Relaxed point defects in SbInSn2Li8Cd4Te16 (P-4)

Each is one defect in a periodic cell, named by the atoms that it adds and removes. Nearby atoms may have rearranged, and its site needn't be the most stable one. Unless it was free, the lattice is the bulk crystal's, which may come from another functional.

One interstitial Ag atom (AgCd8In2Li16Sb2Sn4Te32, net moment 0.9 μB), relaxed in r2SCAN+rVV10 with the lattice free:
65
Lattice="-9.114 -9.1176 -0.0066 -9.1781 9.1816 0.0118 -0.0924 27.4364 -12.5634" pbc="T T T"
Li -9.185 22.922 -12.561
Li -9.228 32.04 -12.521
Te -6.931 23.026 -11.059
Te -11.399 22.825 -11.001
Te -2.308 22.83 -11.028
Te -16.021 22.954 -11.006
Te -6.991 27.458 -10.978
Te -11.606 18.432 -10.901
Te -6.984 18.373 -10.905
Te -11.481 27.517 -10.944
Cd -11.477 15.987 -9.453
Li -6.943 16.001 -9.451
Li -2.269 20.673 -9.47
Li -11.469 20.696 -9.388
Cd -6.929 20.866 -9.358
Cd -11.459 25.079 -9.397
Li -7.015 25.147 -9.438
Cd -16.163 20.686 -9.332
Te -9.141 16.046 -7.858
Te -4.681 16.049 -7.92
Te -13.865 16.09 -7.915
Te -13.75 20.645 -7.877
Te -4.522 20.593 -7.926
Te -9.282 11.484 -7.766
Te -9.259 20.629 -7.813
Te -9.16 25.197 -7.777
Sn -9.158 4.6 -6.259
Li -9.154 9.178 -6.259
Li -13.751 13.78 -6.325
Sn -9.201 13.804 -6.251
Li -4.641 13.767 -6.279
Sn -13.781 18.349 -6.325
Li -9.187 18.32 -6.323
Sn -4.62 18.324 -6.34
Te -2.303 9.132 -4.807
Te -11.463 9.156 -4.778
Te -16.023 9.264 -4.799
Te -6.865 4.485 -4.706
Te -11.436 4.645 -4.693
Te -6.858 9.235 -4.739
Te -6.938 13.717 -4.661
Te -11.483 13.868 -4.687
Li -6.832 2.236 -3.162
Li -11.556 6.933 -3.24
Cd -6.761 6.876 -3.234
Li -2.317 6.969 -3.205
Cd -11.564 11.471 -3.171
Cd -11.587 2.275 -3.142
Cd -15.875 6.987 -3.15
Li -6.861 11.439 -3.136
Te -9.24 6.84 -1.705
Te -9.166 11.551 -1.653
Te -9.159 -2.192 -1.634
Te -4.665 2.249 -1.604
Te -9.132 2.305 -1.621
Te -13.621 6.948 -1.556
Te -13.831 2.303 -1.539
Te -4.467 6.864 -1.544
Li -4.578 0.015 -0.06
Ag -6.899 7.001 -0.111
In -13.587 -4.635 0
Li -13.724 0.071 0.001
Sb -9.157 0.053 -0.016
Sb -0.122 0.078 -0.017
In -13.693 4.63 -0.014
